Relaxed crystal structures

Ca2ZrTiGe2O10 (P-1), relaxed in r2SCAN+rVV10:
{"group": "P-1", "cell": {"a": 5.453, "b": 5.717, "c": 7.282, "alpha": 105.01, "beta": 101.32, "gamma": 107.32}, "sites": [["Ca", "2i", 0.337, 0.6771, 0.7057], ["Zr", "1a", 0, 0, 0], ["Ti", "1b", 0, 0, 0.5], ["Ge", "2i", 0.325, 0.6867, 0.2529], ["O", "2i", 0.0931, 0.9396, 0.7385], ["O", "2i", 0.0738, 0.6759, 0.3744], ["O", "2i", 0.2875, 0.377, 0.1074], ["O", "2i", 0.3198, 0.8861, 0.1087], ["O", "2i", 0.384, 0.2309, 0.5479]]}
